Relaxed structures from a DFT study of the reaction O-H* + (O)2Sn(NMe2)2* → (O)3Sn(NMe2)* + HNMe2 (later ligand exchange; following O-H* + Sn(NMe2)4 → O-Sn(NMe2)3* + HNMe2 and then O-H* + O-Sn(NMe2)3* → (O)2Sn(NMe2)2* + HNMe2; the grafted Sn is bonded to two O of the surface) on hydroxylated rutile SnO2(110), with 4.7 terminal OH and 4.7 bridging OH per nm²

They can include metastable forms and reference structures, such as a clean host or a free molecule. Learned potentials proposed many of the starting structures, and made any amorphous part.

A slab (C2H27NO108Sn49), relaxed in r2SCAN+rVV10 with the first 90 atoms held:
187
Lattice="11.7086 0 0 4.0184 10.9974 0 0 0 30" pbc="T T F"
H 0.828 0.143 6.003
H 3.453 1.976 6.006
H 6.062 3.806 6
H 8.692 5.643 6.003
H 11.317 7.475 6.007
H 13.927 9.304 6.001
O 2.922 1.295 6.444
O 5.537 3.125 6.444
O 8.164 4.962 6.444
O 10.786 6.794 6.445
O 13.402 8.622 6.445
O 4.319 10.459 6.444
H 6.565 1.755 6.693
H 9.187 3.588 6.692
H 11.807 5.422 6.694
H 2.718 7.256 6.695
H 5.341 9.089 6.694
H 7.963 10.921 6.693
O 7.095 1.01 7.107
O 9.716 2.843 7.107
O 12.337 4.676 7.109
O 3.249 6.51 7.108
O 5.871 8.343 7.108
O 8.492 10.176 7.108
O 9.669 0.12 8.24
O 12.29 1.953 8.241
O 3.202 3.786 8.242
O 5.824 5.618 8.24
O 8.445 7.452 8.241
O 11.066 9.284 8.242
Sn 2.659 1.777 8.392
Sn 5.279 3.61 8.392
Sn 7.901 5.443 8.391
Sn 10.522 7.275 8.392
Sn 13.143 9.109 8.392
Sn 4.056 10.942 8.392
Sn 8.5 1.793 8.464
Sn 11.122 3.626 8.466
Sn 2.034 5.459 8.466
Sn 4.655 7.292 8.465
Sn 7.277 9.125 8.466
Sn 9.898 10.958 8.466
O 4.719 1.633 8.638
O 7.339 3.466 8.635
O 9.961 5.299 8.638
O 12.582 7.132 8.638
O 3.494 8.965 8.635
O 6.116 10.798 8.637
O 7.262 0.776 9.745
O 9.883 2.609 9.745
O 12.504 4.442 9.746
O 3.417 6.274 9.746
O 6.038 8.107 9.745
O 8.659 9.94 9.746
O 11.658 0.071 10.449
O 2.571 1.904 10.45
O 5.192 3.738 10.449
O 7.813 5.57 10.449
O 10.434 7.403 10.45
O 13.056 9.236 10.45
Sn 1.314 0.911 11.747
O 5.114 1.058 11.712
Sn 3.936 2.744 11.747
O 7.735 2.891 11.712
Sn 6.556 4.577 11.747
O 10.356 4.724 11.713
Sn 9.178 6.41 11.747
O 12.977 6.557 11.713
Sn 11.799 8.243 11.747
O 3.89 8.39 11.713
Sn 14.42 10.076 11.748
O 6.511 10.223 11.714
Sn 7.173 0.904 11.802
Sn 9.794 2.737 11.802
Sn 12.415 4.57 11.802
Sn 3.328 6.403 11.802
Sn 5.949 8.236 11.802
Sn 8.57 10.069 11.802
O 9.226 0.759 11.857
O 11.847 2.592 11.857
O 2.76 4.425 11.858
O 5.381 6.258 11.858
O 8.002 8.091 11.858
O 10.623 9.924 11.857
O 2.657 1.782 13.054
O 5.278 3.615 13.054
O 7.899 5.448 13.054
O 10.52 7.28 13.054
O 13.141 9.114 13.054
O 4.054 10.947 13.054
O 7.135 0.955 13.844
O 9.747 2.806 13.847
O 3.274 6.475 13.846
O 5.915 8.298 13.847
O 8.538 10.121 13.847
O 12.362 4.642 13.854
O 12.26 2.001 15.029
O 3.173 3.842 15.045
Sn 11.714 0.025 15.102
O 9.656 0.158 15.086
Sn 2.609 1.849 15.115
Sn 8.468 1.845 15.145
Sn 5.221 3.671 15.117
Sn 7.847 5.508 15.099
O 5.787 5.656 15.065
Sn 4.627 7.342 15.124
Sn 10.472 7.343 15.092
O 8.414 7.489 15.063
Sn 13.102 9.177 15.084
O 11.049 9.321 15.07
Sn 5.845 0.007 15.165
O 4.67 1.691 15.158
O 7.28 3.526 15.185
Sn 11.092 3.676 15.167
O 9.907 5.356 15.181
Sn 13.706 5.51 15.155
O 12.535 7.194 15.176
O 3.456 9.033 15.196
Sn 7.252 9.181 15.161
O 6.07 10.853 15.156
O 7.214 0.859 16.437
O 9.825 2.687 16.449
O 12.455 4.541 16.478
O 3.341 6.424 16.455
O 5.948 8.201 16.454
O 8.595 10.023 16.461
O 2.507 1.942 17.139
O 10.43 7.403 17.137
O 13.076 9.23 17.144
O 11.689 0.125 17.171
O 5.095 3.764 17.179
O 7.756 5.611 17.151
O 5.069 1.103 18.259
O 7.683 2.941 18.255
O 10.327 4.767 18.282
Sn 14.364 10.203 18.348
Sn 6.502 4.579 18.416
Sn 9.165 6.409 18.423
O 12.966 6.632 18.389
Sn 11.749 8.284 18.405
O 6.489 10.229 18.356
Sn 7.102 0.978 18.495
Sn 3.846 2.727 18.518
Sn 9.739 2.808 18.509
Sn 12.39 4.6 18.549
Sn 3.295 6.452 18.489
O 8.056 8.088 18.544
Sn 6.037 8.226 18.489
O 10.638 9.961 18.525
O 9.172 0.811 18.618
Sn 1.326 0.939 18.563
O 5.342 6.27 18.601
O 3.871 8.478 18.592
Sn 8.547 10.139 18.552
O 11.784 2.611 18.658
O 2.754 4.505 18.692
O 2.62 1.802 19.784
O 5.311 3.571 19.813
O 7.909 5.391 19.772
O 10.56 7.225 19.78
O 13.099 9.14 19.795
O 3.98 10.809 19.826
H 5.832 2.832 20.236
H 8.422 4.65 20.208
H 11.091 6.484 20.196
H 13.481 8.343 20.215
O 6.874 1.386 20.46
O 9.436 3.238 20.468
O 12.099 5.092 20.49
O 3.153 7.067 20.548
O 5.966 8.431 20.508
O 8.706 10.263 20.52
H 6.273 0.721 20.838
Sn 4.179 9.018 20.842
H 8.844 2.574 20.851
H 11.564 4.409 20.917
H 7.91 9.924 20.945
H 2.859 6.426 21.208
H 10.671 0.494 22.049
H 13.215 10.526 22.254
N 15.062 9.492 22.604
C 14.23 10.697 22.634
H 13.486 8.093 23.011
H 3.433 7.528 23.367
C 14.481 8.397 23.368
H 10.142 0.032 23.674
H 14.372 8.722 24.408
